Relaxed point defects in LaSrInS4 (P21)

Each is one defect in a periodic cell, named by the atoms that it adds and removes. Nearby atoms may have rearranged, and its site needn't be the most stable one. Unless it was free, the lattice is the bulk crystal's, which may come from another functional.

In in place of one S atom (In9La8S31Sr8, charge -3), loosely relaxed in r2SCAN+rVV10:
56
Lattice="-4.4288 6.9207 -7.7374 -4.4288 -6.9207 -7.7374 -13.8361 0 -0.1489" pbc="T T T"
S -16.458 -0.33 -13.586
S -9.757 -0.213 -13.401
In -7.908 1.579 -13.361
In -14.795 1.366 -12.898
S -20.272 -0.758 -12.725
S -13.176 -1.102 -12.424
La -18.404 1.484 -12.254
La -11.449 1.571 -12.013
La -15.764 -2.044 -11.242
La -8.765 -1.823 -11.218
In -19.107 -2.228 -10.969
S -7.097 2.469 -11.026
S -14.043 2.381 -10.797
In -12.395 -1.905 -10.204
S -17.628 -0.189 -10.008
S -17.708 3.171 -9.923
S -10.633 -3.608 -9.805
S -10.563 3.16 -9.846
In -12.618 4.919 -9.803
S -10.657 -0.164 -9.653
S -17.208 -3.987 -9.494
S -7.068 -1.546 -8.943
S -14.284 -1.284 -8.794
S -7.343 5.484 -8.841
Sr -6.092 1.279 -8.407
Sr -6.061 -5.565 -8.177
Sr -12.301 -5.434 -8.213
Sr -12.846 1.401 -8.209
In -15.418 -4.993 -7.882
Sr -17.003 -1.84 -7.536
Sr -9.742 4.74 -7.355
Sr -16.954 4.998 -7.447
Sr -9.528 -2.076 -7.261
S -8.628 -4.935 -6.785
S -8.401 2.039 -6.775
S -15.318 2.319 -6.801
S -5.076 -0.143 -5.866
S -11.963 -3.644 -5.765
S -5.364 -3.543 -5.829
S -11.884 3.191 -5.836
S -12.007 -0.254 -5.69
S -5.106 3.338 -5.742
In -10.207 1.367 -5.252
In -3.365 1.556 -5.318
S -15.693 -1.078 -4.976
S -8.674 -0.99 -4.626
La -6.918 1.52 -4.311
La -13.881 1.635 -4.288
La -4.474 -1.989 -3.547
La -11.19 -1.914 -3.41
S -9.421 2.437 -3.118
S -2.753 2.285 -3.044
In -14.976 -2.059 -2.813
S -13.376 -0.259 -2.169
S -6.202 -0.233 -2.068
S -10.282 -0.45 -0.931

In in place of one S atom (In9La8S31Sr8, charge +2, atomic moments summing to 0.6 μB), relaxed in r2SCAN+rVV10:
56
Lattice="-4.4288 6.9207 -7.7374 -4.4288 -6.9207 -7.7374 -13.8361 0 -0.1489" pbc="T T T"
S -16.36 -0.258 -13.513
S -9.412 -0.123 -13.466
In -7.639 1.663 -13.33
In -14.781 1.531 -12.94
S -19.955 -1.105 -12.583
S -13.08 -1.062 -12.405
La -18.343 1.391 -12.061
La -11.355 1.594 -12.064
La -15.652 -1.95 -11.239
La -8.769 -1.806 -11.216
S -7.064 2.434 -10.915
S -14.016 2.454 -10.807
In -19.295 -1.95 -10.354
In -12.3 -1.777 -10.188
S -17.609 3.187 -9.851
S -17.61 -3.686 -9.77
S -10.697 -3.594 -9.821
S -17.567 -0.155 -9.832
S -10.774 3.311 -9.767
S -10.587 -0.042 -9.692
S -7.283 -1.297 -8.759
S -14.253 5.767 -8.771
In -15.755 -5.576 -8.715
S -14.215 -1.464 -8.741
S -7.27 5.47 -8.749
Sr -12.912 1.368 -8.251
Sr -6.138 -5.604 -8.189
Sr -12.414 -5.439 -8.201
Sr -6.086 1.456 -8.207
Sr -16.838 -1.732 -7.398
Sr -16.736 4.727 -7.368
Sr -9.729 -2.044 -7.305
Sr -9.739 4.82 -7.28
S -15.449 2.006 -6.853
S -8.547 -4.811 -6.722
S -8.52 2.104 -6.694
S -5.082 -3.546 -5.862
S -12.166 -3.659 -5.793
S -11.99 -0.276 -5.793
S -12.068 3.291 -5.791
S -5.196 3.386 -5.754
S -5.085 -0.146 -5.7
In -10.384 1.483 -5.279
In -3.49 1.647 -5.202
S -15.557 -1.054 -4.782
S -8.679 -1.045 -4.683
La -13.95 1.527 -4.412
La -7.005 1.561 -4.306
La -11.27 -1.983 -3.54
La -4.362 -1.94 -3.488
S -9.679 2.287 -3
S -2.64 2.477 -3.039
In -14.934 -2.155 -2.68
In -7.914 -1.783 -2.463
S -13.142 -0.185 -2.074
S -6.094 -0.096 -2.014

In in place of one Sr atom (In9La8S32Sr7, charge +1), loosely relaxed in r2SCAN+rVV10:
56
Lattice="-4.4288 6.9207 -7.7374 -4.4288 -6.9207 -7.7374 -13.8361 0 -0.1489" pbc="T T T"
S -16.322 -0.199 -13.565
S -9.579 -0.096 -13.451
In -14.818 1.668 -13.116
In -7.841 1.54 -13.021
S -20.089 -1.03 -12.542
S -13.164 -1.204 -12.309
La -18.294 1.506 -12.105
La -11.627 1.309 -11.948
La -15.835 -1.942 -11.255
La -8.821 -1.948 -11.199
S -14.132 2.354 -10.851
S -7.082 2.453 -10.885
In -19.277 -1.822 -10.305
In -12.496 -2.103 -10.097
S -17.729 -3.674 -9.982
S -10.658 3.186 -9.978
S -17.566 -0.075 -9.866
S -17.631 3.263 -9.871
S -10.729 -3.745 -9.731
S -10.835 -0.249 -9.621
S -7.323 5.659 -8.925
S -7.369 -1.315 -8.791
S -14.155 5.449 -8.826
S -14.454 -1.373 -8.675
Sr -12.78 -5.689 -8.324
Sr -5.967 -5.428 -8.269
Sr -6.02 1.402 -8.232
Sr -12.941 1.492 -8.233
Sr -16.694 4.878 -7.413
Sr -9.792 -2.024 -7.298
Sr -9.732 4.858 -7.348
In -15.874 -2.632 -7.026
S -15.278 -5.073 -6.935
S -15.446 2.154 -6.885
S -8.502 2.135 -6.766
S -8.395 -4.779 -6.692
S -4.459 -3.315 -6.279
S -12.109 -3.533 -5.89
S -12.104 3.385 -5.907
S -11.97 -0.153 -5.804
S -5.219 3.43 -5.84
S -5.165 -0.126 -5.724
In -3.532 1.641 -5.359
In -10.387 1.652 -5.323
S -15.484 -1.171 -4.97
S -8.679 -1.045 -4.736
La -13.98 1.601 -4.464
La -7.03 1.549 -4.328
La -4.339 -1.89 -3.617
La -11.25 -1.869 -3.536
S -9.667 2.387 -3.061
S -2.773 2.36 -3.124
In -7.881 -1.956 -2.598
In -14.809 -1.907 -2.639
S -13.139 -0.103 -2.141
S -6.171 -0.201 -2.038

In in place of one La atom (In9La7S32Sr8, charge -2), relaxed in r2SCAN+rVV10:
56
Lattice="-4.4288 6.9207 -7.7374 -4.4288 -6.9207 -7.7374 -13.8361 0 -0.1489" pbc="T T T"
S -16.432 -0.232 -13.584
S -9.459 -0.225 -13.406
In -14.845 1.57 -13.155
In -7.944 1.653 -12.971
S -19.975 -1.14 -12.568
S -13.102 -1.062 -12.499
La -18.385 1.509 -12.161
La -11.48 1.581 -12.078
La -15.681 -1.914 -11.305
La -8.735 -1.938 -11.208
S -14.141 2.329 -10.93
S -7.041 2.315 -10.8
In -19.239 -1.889 -10.342
In -12.331 -1.891 -10.306
S -17.667 3.284 -9.956
S -17.618 -3.659 -9.87
S -10.713 -3.657 -9.814
S -17.514 -0.122 -9.835
S -10.615 -0.134 -9.771
S -10.926 3.171 -9.712
S -14.306 5.569 -8.858
S -14.222 -1.414 -8.845
S -7.281 -1.333 -8.761
S -7.012 5.421 -8.469
Sr -13.003 -5.494 -8.295
Sr -12.97 1.367 -8.325
Sr -5.967 -5.621 -8.212
Sr -5.921 1.481 -8.215
Sr -16.815 4.87 -7.429
Sr -9.701 4.855 -7.446
Sr -16.792 -2.071 -7.318
Sr -9.769 -2.066 -7.338
S -15.46 -4.824 -6.85
S -8.513 -4.835 -6.82
S -8.392 2.121 -6.762
S -15.383 2.179 -6.849
S -5.276 -3.671 -5.929
S -12.118 -3.576 -5.927
S -11.883 -0.189 -5.873
S -5.062 -0.196 -5.875
S -12.033 3.345 -5.883
S -5.088 3.293 -5.709
In -10.299 1.597 -5.385
In -3.371 1.438 -5.251
S -15.36 -0.951 -4.961
S -8.638 -1.103 -4.719
La -13.875 1.552 -4.414
La -6.928 1.46 -4.312
La -11.281 -1.923 -3.573
In -4.364 -1.969 -3.397
S -9.573 2.407 -3.171
S -2.648 2.342 -3.05
In -14.935 -1.874 -2.728
In -7.899 -1.835 -2.469
S -13.1 -0.134 -2.144
S -6.313 -0.051 -1.853

La in place of one Sr atom (In16La17S64Sr15, charge +1), relaxed in r2SCAN+rVV10:
112
Lattice="11.3468 -6.9207 7.8119 13.8361 6.9207 0.1489 -2.4893 13.8414 7.663" pbc="T T T"
Sr 8.493 4.836 0.563
S 2.862 2.249 1.014
S 6.19 3.331 2.015
S 13.172 10.291 2.039
S 6.31 6.694 2.062
S 13.226 6.714 2.131
In 7.906 1.569 2.533
In 7.91 8.489 2.529
In 14.847 8.482 2.597
S 2.69 5.782 3.016
S 9.623 5.853 3.147
S 16.52 5.873 3.2
La 4.352 1.537 3.484
La 4.347 8.457 3.455
La 11.253 8.451 3.548
La 11.258 1.518 3.551
La 7.014 -1.93 4.341
La 7.027 4.987 4.336
La 13.926 4.989 4.409
La 13.922 11.91 4.434
S 8.668 2.382 4.734
S 1.75 9.279 4.656
S 8.664 9.301 4.737
S 15.581 2.388 4.815
S 15.578 9.305 4.803
In 3.447 4.999 5.256
In 10.365 11.946 5.349
In 3.449 11.951 5.283
In 10.346 -1.912 5.369
In 10.37 5.025 5.352
In 17.287 5.039 5.404
S 5.058 3.225 5.745
S 5.047 10.151 5.744
S 5.164 -0.123 5.79
S 11.967 3.225 5.821
S 5.14 6.781 5.761
S 11.972 10.154 5.812
S 5.165 13.708 5.804
S 11.963 17.067 5.809
S 12.096 -0.173 5.947
S 18.882 3.239 5.888
S 12.08 6.791 5.871
S 12.085 13.712 5.864
S 1.558 12.473 6.712
S 8.471 -1.349 6.794
S 8.486 5.55 6.787
S 15.405 5.555 6.844
S 8.488 12.477 6.787
S 15.411 12.481 6.841
S 15.35 -1.432 6.917
Sr 9.766 1.399 7.327
Sr 2.876 8.306 7.261
Sr 9.776 8.296 7.327
Sr 2.864 15.218 7.253
Sr 9.784 15.222 7.327
Sr 16.707 1.393 7.413
Sr 16.696 8.299 7.401
Sr 23.609 1.361 7.469
Sr 5.995 4.845 8.217
Sr 6.005 11.758 8.228
La 12.886 -2.042 8.291
Sr 12.92 4.844 8.29
Sr 12.923 11.766 8.296
Sr 12.91 18.653 8.29
Sr 19.826 4.848 8.368
S 7.287 2.097 8.761
S 14.216 2.084 8.817
S 7.304 9.011 8.776
S 14.214 9.02 8.84
S 7.311 15.935 8.776
S 14.21 15.91 8.839
S 21.148 2.109 8.916
S 10.601 3.33 9.744
S 3.705 10.252 9.689
S 3.817 13.618 9.73
S 10.791 -0.247 9.758
S 17.541 3.334 9.825
S 10.729 6.691 9.802
S 10.61 10.249 9.758
S 17.53 10.251 9.828
S 10.73 13.616 9.807
S 10.609 17.176 9.752
S 17.646 6.692 9.877
S 17.652 13.613 9.889
In 5.418 8.488 10.207
In 12.331 1.599 10.255
In 12.333 8.482 10.269
In 19.242 8.487 10.347
In 12.323 15.416 10.28
S 7.113 5.851 10.815
S 7.142 12.764 10.827
S 14.034 5.839 10.888
S 14.021 12.753 10.918
S 20.964 5.842 10.955
La 8.753 1.516 11.201
La 8.771 8.437 11.222
La 15.682 8.44 11.288
La 15.684 15.362 11.285
La 11.439 11.891 12.047
La 11.443 4.981 12.074
La 18.365 4.987 12.154
La 18.351 11.899 12.155
S 6.192 9.321 12.406
S 13.08 9.3 12.479
S 20.012 9.303 12.546
In 14.773 11.919 13.113
In 21.714 11.946 13.161
S 9.595 6.786 13.539
S 16.385 10.14 13.574
S 9.499 10.168 13.553
S 16.469 13.696 13.628
S 19.827 12.468 14.595

Sr in place of one La atom (In16La15S64Sr17, charge -1), relaxed in r2SCAN+rVV10:
112
Lattice="11.3468 -6.9207 7.8119 13.8361 6.9207 0.1489 -2.4893 13.8414 7.663" pbc="T T T"
Sr 8.479 4.85 0.558
S 2.86 2.086 1.014
S 6.18 3.334 2.008
S 6.306 6.694 2.044
S 13.078 10.211 2.029
S 13.221 6.677 2.149
In 7.891 1.576 2.534
In 7.896 8.488 2.521
In 14.801 8.501 2.599
S 2.759 5.889 3.036
S 9.6 5.845 3.146
S 16.539 5.808 3.218
La 4.314 1.524 3.471
La 11.243 1.527 3.549
La 4.339 8.436 3.473
La 11.253 8.47 3.55
La 7.006 -1.936 4.337
La 6.996 4.995 4.334
La 13.936 4.991 4.417
Sr 13.924 11.892 4.432
S 8.65 2.385 4.737
S 1.743 9.308 4.655
S 8.628 9.29 4.728
S 15.571 2.376 4.819
S 15.605 9.241 4.802
In 10.358 5.028 5.345
In 3.416 5.056 5.259
In 3.437 11.947 5.278
In 10.358 -1.889 5.354
In 17.282 5.032 5.435
In 10.366 11.976 5.391
S 5.033 3.252 5.727
S 5.163 -0.126 5.798
S 11.96 3.235 5.816
S 5.179 6.797 5.799
S 5.037 10.158 5.752
S 5.148 13.714 5.8
S 11.967 17.089 5.818
S 12.072 -0.127 5.865
S 18.88 3.236 5.9
S 12.076 6.784 5.871
S 11.882 10.13 5.87
S 12.017 13.754 5.939
S 1.555 12.481 6.714
S 8.47 -1.345 6.775
S 8.476 5.544 6.786
S 8.439 12.489 6.788
S 15.388 -1.36 6.863
S 15.398 5.555 6.87
S 15.476 12.459 6.961
Sr 9.785 1.404 7.336
Sr 2.853 8.278 7.25
Sr 9.77 8.303 7.323
Sr 2.858 15.225 7.256
Sr 9.768 15.234 7.335
Sr 16.692 1.388 7.407
Sr 16.703 8.318 7.4
Sr 23.622 1.378 7.489
Sr 5.973 4.843 8.209
Sr 5.973 11.765 8.224
Sr 12.885 -2.075 8.326
Sr 12.905 4.837 8.296
Sr 12.935 11.774 8.257
Sr 12.903 18.688 8.295
Sr 19.833 4.848 8.374
S 7.301 2.107 8.778
S 14.218 2.121 8.839
S 7.289 9.029 8.771
S 14.218 9.016 8.843
S 14.211 15.947 8.845
S 7.287 15.951 8.768
S 21.125 2.101 8.905
S 10.714 -0.214 9.746
S 3.69 10.251 9.682
S 3.812 13.616 9.727
S 10.635 3.329 9.772
S 17.532 3.338 9.818
S 10.728 6.699 9.802
S 10.612 10.257 9.756
S 17.536 10.25 9.838
S 10.721 13.617 9.813
S 10.611 17.171 9.759
S 17.653 6.701 9.879
S 17.647 13.623 9.893
In 5.41 8.494 10.209
In 12.344 1.52 10.268
In 12.326 8.495 10.267
In 12.325 15.408 10.273
In 19.259 8.488 10.359
S 7.106 5.855 10.806
S 7.11 12.765 10.811
S 14.033 5.847 10.885
S 14.032 12.769 10.884
S 20.947 5.836 10.976
La 8.793 1.491 11.224
La 8.763 8.453 11.211
La 15.681 8.443 11.289
La 15.675 15.375 11.288
La 11.438 4.985 12.074
La 11.44 11.907 12.076
La 18.356 4.982 12.153
La 18.355 11.907 12.154
S 6.171 9.307 12.411
S 13.086 9.303 12.475
S 20.016 9.319 12.554
In 14.783 11.954 13.092
In 21.707 11.951 13.152
S 9.582 6.798 13.531
S 9.471 10.161 13.48
S 16.384 10.16 13.561
S 16.5 13.715 13.611
S 19.827 12.475 14.598
